Relaxed structures: Pm-3m BaNbO3(100) on P21/c HfO2(111)

6 cells of BaNbO3(100) on 2 of HfO2(111), with [010] along [10-1]; the film is strained by +0.7% and −3.5% in the plane and +1.1% along its normal. The learned potential PET-MAD placed the film on the substrate, for up to three pairs of terminations. DFT then relaxed up to 6 Å on each side of the interface, with the rest of the substrate held and the rest of the film rigid, and the same atoms of each slab alone.

The strained slab of Pm-3m BaNbO3(100) alone (18 Ba, 18 Nb and 54 O atoms), relaxed in r2SCAN+rVV10:
90
Lattice="4.1785 6.7073 0 -10.3369 6.7073 0 0 0 24" pbc="T T F"
O 0.319 1.302 6.837
O -3.127 3.538 6.837
O 2.408 4.656 6.837
O -6.572 5.774 6.837
O -1.037 6.892 6.837
O -4.483 9.127 6.837
O -0.359 4.097 6.923
O -3.804 6.332 6.923
O 1.73 7.451 6.923
O -7.25 8.569 6.923
O -1.715 9.686 6.923
O -5.161 11.922 6.923
Nb 1.364 2.979 6.973
Nb -2.082 5.214 6.973
Nb 3.453 6.332 6.973
Nb -5.527 7.45 6.973
Nb 0.007 8.568 6.973
Nb -3.438 10.804 6.973
Ba -1.404 2.42 8.877
O 1.364 2.978 8.911
Ba -4.85 4.655 8.877
O -2.082 5.214 8.911
Ba 0.685 5.773 8.877
O 3.453 6.332 8.911
Ba -8.296 6.891 8.876
O -5.527 7.45 8.911
Ba -2.76 8.009 8.877
O 0.008 8.568 8.911
Ba -6.206 10.245 8.877
O -3.438 10.803 8.911
O 0.32 1.301 10.982
Nb 1.364 2.978 10.99
O -3.126 3.537 10.982
O -0.359 4.096 10.989
O 2.409 4.655 10.982
Nb -2.081 5.213 10.99
O -6.571 5.772 10.982
O -3.804 6.331 10.989
Nb 3.453 6.332 10.99
O -1.037 6.89 10.982
Nb -5.527 7.449 10.99
O 1.731 7.45 10.989
O -7.25 8.567 10.989
Nb 0.008 8.567 10.99
O -4.482 9.126 10.982
O -1.714 9.685 10.989
Nb -3.438 10.803 10.99
O -5.161 11.921 10.989
Ba -1.403 2.418 13.028
Ba -4.849 4.654 13.028
Ba 0.686 5.772 13.028
Ba -8.295 6.89 13.028
Ba -2.76 8.008 13.028
Ba -6.205 10.244 13.028
O 1.365 2.978 13.054
O -2.08 5.214 13.054
O 3.455 6.331 13.054
O -5.526 7.449 13.054
O 0.009 8.567 13.054
O -3.437 10.803 13.054
O 0.321 1.301 15.119
Nb 1.365 2.979 15.124
O -3.125 3.537 15.119
O -0.356 4.096 15.138
O 2.41 4.655 15.119
Nb -2.08 5.215 15.124
O -6.571 5.773 15.119
O -3.802 6.332 15.138
Nb 3.455 6.332 15.124
O -1.036 6.89 15.119
O 1.733 7.449 15.138
Nb -5.526 7.45 15.124
O -7.248 8.567 15.138
Nb 0.009 8.568 15.124
O -4.481 9.126 15.119
O -1.713 9.685 15.138
Nb -3.436 10.804 15.124
O -5.158 11.921 15.138
Ba -1.399 2.425 17.11
Ba -4.845 4.661 17.11
Ba 0.69 5.779 17.11
Ba -8.29 6.897 17.11
Ba -2.756 8.015 17.11
Ba -6.201 10.25 17.11
O 1.364 2.974 17.162
O -2.081 5.21 17.162
O 3.454 6.328 17.162
O -5.527 7.446 17.162
O 0.008 8.564 17.162
O -3.438 10.799 17.162

The interface (18 Ba, 56 Hf, 18 Nb and 166 O atoms), relaxed in r2SCAN+rVV10:
258
Lattice="4.1785 6.7073 0 -10.3369 6.7073 0 0 0 46.08" pbc="T T F"
O -1.208 1.411 7.08
O -4.287 8.119 7.08
O -7.187 8.807 7.339
O 0.071 8.807 7.339
O -9.269 6.27 7.391
O -2.011 6.27 7.391
O -5.791 5.434 7.595
O 1.466 5.434 7.595
Hf -3.947 6.417 8.02
Hf 3.311 6.417 8.02
Hf -7.518 6.838 8.089
Hf -0.26 6.838 8.089
Hf -2.227 2.633 8.27
Hf -5.306 9.34 8.27
Hf 1.735 3.395 8.352
Hf -1.344 10.102 8.352
O -0.323 3.4 8.725
O -3.614 4.27 8.676
O -3.402 10.108 8.725
O -6.693 10.977 8.676
O -5.611 7.574 9.203
O 1.647 7.574 9.203
O -8.548 8.248 9.33
O -1.29 8.248 9.33
O -7.802 5.865 9.859
O -0.544 5.865 9.859
O -3.444 6.518 10.057
O 3.813 6.518 10.057
O -5.599 4.09 10.28
O 1.659 4.09 10.28
O -2.209 3.101 10.477
O -5.288 9.808 10.477
Hf -0.353 4.079 10.795
Hf -3.432 10.786 10.795
Hf -3.705 4.56 10.916
Hf -6.784 11.267 10.916
Hf -8.84 7.256 11.072
Hf -1.582 7.256 11.072
Hf -4.972 7.726 11.19
Hf 2.285 7.726 11.19
O -0.002 1.998 11.514
O -3.081 8.706 11.514
O -6.954 7.676 11.707
O 0.303 7.676 11.707
O -1.891 5.281 11.917
O -4.97 11.988 11.917
O -4.714 5.975 12.173
O 2.544 5.975 12.173
O -4.198 3.529 12.627
O -7.277 10.236 12.627
O 0.246 4.245 12.886
O -2.833 10.952 12.886
O -1.958 1.898 13.116
O -5.037 8.605 13.116
O -8.906 7.53 13.296
O -1.648 7.53 13.296
Hf -0.057 2.284 13.742
Hf -7.008 8.498 13.657
Hf 0.25 8.498 13.657
Hf -3.136 8.991 13.742
Hf -5.163 4.954 13.89
Hf 2.095 4.954 13.89
Hf -1.292 5.447 13.975
Hf -4.371 12.154 13.975
O -6.651 6.415 14.336
O 0.607 6.415 14.336
O -3.262 5.34 14.516
O -6.341 12.047 14.516
O 1.792 2.992 14.746
O -1.288 9.7 14.746
O -1.022 3.709 15.005
O -4.101 10.416 15.005
O -0.514 1.234 15.438
O -3.594 7.941 15.438
O -6.407 8.658 15.697
O 0.851 8.658 15.697
O -8.611 6.31 15.926
O -1.353 6.31 15.926
O -5.223 5.235 16.106
O 2.035 5.235 16.106
Hf -3.324 6.203 16.468
Hf -6.403 12.91 16.468
Hf -6.71 6.696 16.553
Hf 0.547 6.696 16.553
Hf -1.479 2.659 16.701
Hf -4.559 9.367 16.701
Hf -7.945 9.86 16.785
Hf -0.687 9.86 16.785
O -2.967 4.12 17.147
O -6.046 10.828 17.147
O 0.421 3.045 17.327
O -2.658 9.753 17.327
O -4.862 7.405 17.556
O 2.396 7.405 17.556
O -7.675 8.122 17.815
O -0.418 8.122 17.815
O -7.168 5.646 18.249
O 0.09 5.646 18.249
O -2.724 6.363 18.508
O -5.803 13.07 18.508
O -4.928 4.016 18.737
O 2.33 4.015 18.737
O -1.539 2.941 18.917
O -4.618 9.648 18.917
Hf 0.359 3.908 19.279
Hf -2.72 10.616 19.279
Hf -3.027 4.401 19.363
Hf -6.106 11.109 19.363
Hf -8.133 7.072 19.512
Hf -0.875 7.072 19.512
Hf -1.182 0.858 19.596
Hf -4.261 7.565 19.596
O 0.716 1.826 19.958
O -2.363 8.533 19.958
O -6.232 7.458 20.138
O 1.026 7.458 20.138
O -1.178 5.11 20.367
O -4.258 11.818 20.367
O -3.992 5.827 20.626
O 3.266 5.827 20.626
O -3.499 3.358 21.063
O -6.582 10.071 21.067
O 0.972 4.072 21.314
O -2.13 10.784 21.338
O -1.242 1.713 21.546
O -4.321 8.426 21.545
O -0.951 7.345 21.733
O -8.186 7.352 21.742
Hf 0.657 2.102 22.148
Hf -6.291 8.346 22.074
Hf 0.963 8.31 22.088
Hf -2.429 8.806 22.175
Hf -4.477 4.779 22.315
Hf 2.775 4.8 22.332
Hf -7.837 5.272 22.45
Hf -0.566 5.281 22.413
O 1.298 6.246 22.743
O -5.957 6.267 22.782
O -2.572 5.178 22.954
O -5.636 11.885 22.97
O -7.828 9.535 23.224
O -0.577 9.518 23.181
O -0.315 3.516 23.393
O -3.399 10.219 23.452
O 0.284 1.063 23.852
O -2.797 7.792 23.899
O -2.604 1.795 24.094
O -5.636 8.506 24.075
O -7.871 6.018 24.515
O -0.646 6.044 24.458
O -4.593 5.049 24.579
O 2.699 5.086 24.552
Hf -2.671 5.959 24.86
Hf -5.964 6.695 24.944
Hf -5.77 12.704 24.881
Hf -0.74 2.468 25.071
Hf 1.186 6.602 25.092
Hf -4.168 2.938 25.172
Hf -3.761 9.2 25.168
Hf -7.372 9.713 25.252
O -2.359 3.928 25.648
O -5.434 10.626 25.752
O 1.027 2.977 25.901
O -1.975 9.689 25.924
O -4.069 7.187 25.968
O 3.2 7.273 25.958
O -6.942 7.98 26.183
O 0.33 8.032 26.292
Ba 0.133 3.689 28.519
Ba 2.116 7.023 28.525
Ba -3.434 5.856 28.648
Ba -1.292 9.1 28.564
Ba -4.764 11.395 28.611
O -6.176 5.267 28.742
Ba -6.848 8.049 28.741
O -7.461 10.819 28.749
O -2.675 3.109 28.76
O -0.749 6.346 28.787
O -9.615 7.488 28.765
O -4.048 8.7 28.754
O -0.991 1.934 30.736
Nb -2.704 3.045 30.689
O -4.439 4.158 30.712
Nb -6.162 5.264 30.699
O 1.089 5.269 30.689
O -7.893 6.38 30.735
Nb -0.63 6.388 30.708
O -5.108 6.952 30.712
Nb -9.628 7.517 30.69
O -2.357 7.518 30.739
O 0.421 8.068 30.696
Nb -4.064 8.641 30.715
O -8.565 9.19 30.739
Nb -7.52 10.873 30.701
O -6.484 12.545 30.748
O -1.681 4.722 30.817
O -5.784 9.761 30.752
O -3.023 10.31 30.768
O -2.729 3.025 32.773
Ba 0.048 3.597 32.808
O -6.155 5.283 32.767
Ba -3.394 5.831 32.816
O -0.615 6.41 32.778
Ba 2.139 6.957 32.807
O -9.612 7.515 32.774
Ba -6.847 8.071 32.816
O -4.077 8.624 32.775
Ba -1.299 9.19 32.81
O -7.527 10.869 32.768
Ba -4.754 11.433 32.813
O -0.995 1.924 34.849
Nb -2.718 3.042 34.845
O -4.441 4.16 34.849
Nb -6.163 5.277 34.845
O 1.094 5.278 34.849
O -7.887 6.396 34.849
Nb -0.629 6.395 34.845
Nb -9.609 7.513 34.845
O -2.352 7.514 34.849
Nb -4.074 8.631 34.845
O -5.797 9.749 34.849
Nb -7.52 10.867 34.845
O -1.672 4.717 34.856
O -5.118 6.952 34.856
O 0.417 8.07 34.856
O -8.563 9.188 34.856
O -3.028 10.306 34.856
O -6.474 12.542 34.856
O -2.718 3.04 36.929
Ba 0.046 3.601 36.949
O -6.164 5.275 36.929
Ba -3.399 5.837 36.949
O -0.629 6.393 36.929
Ba 2.136 6.954 36.949
O -9.61 7.511 36.929
Ba -6.845 8.072 36.949
O -4.075 8.629 36.929
Ba -1.31 9.19 36.949
O -7.52 10.865 36.929
Ba -4.755 11.426 36.949
O -0.998 1.925 38.926
Nb -2.719 3.045 38.881
O -4.444 4.16 38.926
Nb -6.165 5.28 38.881
O 1.091 5.278 38.926
O -7.89 6.396 38.926
Nb -0.63 6.398 38.881
Nb -9.611 7.516 38.881
O -2.355 7.514 38.926
Nb -4.076 8.634 38.881
O -5.8 9.75 38.926
Nb -7.521 10.87 38.881
O -1.675 4.719 38.996
O -5.121 6.955 38.996
O 0.414 8.073 38.996
O -8.566 9.191 38.996
O -3.031 10.309 38.996
O -6.477 12.545 38.996

The strained slab of Pm-3m BaNbO3(100) alone (18 Ba, 18 Nb and 54 O atoms), relaxed in r2SCAN+rVV10:
90
Lattice="4.1785 6.7073 0 -10.3369 6.7073 0 0 0 24" pbc="T T F"
O -2.725 3.006 6.888
Ba 0.042 3.568 6.863
O -6.171 5.242 6.888
Ba -3.404 5.804 6.863
O -0.636 6.36 6.888
Ba 2.131 6.922 6.863
O -9.617 7.478 6.888
Ba -6.849 8.04 6.863
O -4.082 8.596 6.888
Ba -1.315 9.158 6.863
O -7.527 10.832 6.888
Ba -4.76 11.394 6.863
O -1.003 1.89 8.874
Nb -2.726 3.008 8.875
O -4.448 4.126 8.874
O -1.681 4.685 8.882
Nb -6.171 5.244 8.875
O 1.087 5.243 8.874
O -7.894 6.361 8.874
Nb -0.636 6.361 8.875
O -5.126 6.92 8.882
Nb -9.617 7.479 8.875
O -2.359 7.479 8.874
O 0.408 8.038 8.882
Nb -4.082 8.597 8.875
O -8.572 9.156 8.882
O -5.805 9.715 8.874
O -3.037 10.274 8.882
Nb -7.528 10.833 8.875
O -6.483 12.51 8.882
O -2.725 3.008 10.935
O -6.171 5.244 10.935
O -0.636 6.361 10.935
O -9.617 7.479 10.935
O -4.082 8.597 10.935
O -7.527 10.833 10.935
Ba 0.042 3.567 10.99
Ba -3.404 5.802 10.99
Ba 2.131 6.92 10.99
Ba -6.849 8.038 10.99
Ba -1.314 9.156 10.99
Ba -4.76 11.392 10.99
O -1.002 1.891 13.013
Nb -2.725 3.008 13.009
O -4.448 4.126 13.013
O -1.679 4.683 13.021
Nb -6.171 5.244 13.009
O 1.087 5.244 13.013
O -7.894 6.362 13.013
Nb -0.636 6.361 13.009
O -5.125 6.919 13.021
Nb -9.616 7.479 13.009
O -2.359 7.48 13.013
O 0.41 8.037 13.021
Nb -4.082 8.597 13.009
O -8.57 9.155 13.021
O -5.804 9.716 13.013
O -3.035 10.272 13.021
Nb -7.527 10.833 13.009
O -6.481 12.508 13.021
O -2.725 3.006 15.093
Ba 0.039 3.567 15.114
O -6.171 5.242 15.093
Ba -3.406 5.803 15.114
O -0.636 6.36 15.093
Ba 2.128 6.921 15.114
O -9.617 7.478 15.093
Ba -6.852 8.039 15.114
O -4.082 8.595 15.093
Ba -1.317 9.157 15.114
O -7.527 10.831 15.093
Ba -4.763 11.392 15.114
Nb -2.727 3.011 17.046
Nb -6.172 5.247 17.046
Nb -0.637 6.365 17.046
Nb -9.618 7.483 17.046
Nb -4.083 8.601 17.046
Nb -7.529 10.836 17.046
O -1.006 1.891 17.091
O -4.451 4.127 17.091
O 1.084 5.245 17.091
O -7.897 6.363 17.091
O -2.362 7.481 17.091
O -5.808 9.716 17.091
O -1.682 4.686 17.161
O -5.128 6.921 17.161
O 0.407 8.039 17.161
O -8.573 9.157 17.161
O -3.038 10.275 17.161
O -6.484 12.511 17.161
